Relaxed surfaces of VTe2 (C2/m)

Miller indices refer to the conventional cell with roughly a = 19.2 Å, b = 3.6 Å, c = 9.2 Å, beta = 134.6°. A slab's termination, or an adsorbate's site, needn't be the most stable one. Unless it was free, the lattice is the bulk crystal's, which may come from another functional.

A (001) slab (12 Te and 6 V atoms, net moment 8.9 μB), relaxed in r2SCAN+D4:
18
Lattice="3.7923 0 0 1.8961 9.6503 0 0 0 24.5174" pbc="T T F"
Te 1.896 1.013 7.298
Te 1.896 7.545 7.258
Te 3.792 4.255 7.69
V 3.792 6.718 8.985
V 1.896 9.621 9.021
V 1.896 2.872 9.122
Te 1.896 5.32 10.426
Te 3.792 8.61 10.749
Te 3.793 2.022 10.826
Te 3.792 4.409 13.691
Te 1.896 7.471 13.769
Te 1.896 1.111 14.092
V 1.896 3.559 15.396
V 3.792 6.461 15.496
V 1.896 9.364 15.532
Te 3.792 2.176 16.827
Te 1.896 5.418 17.219
Te 3.793 8.536 17.259
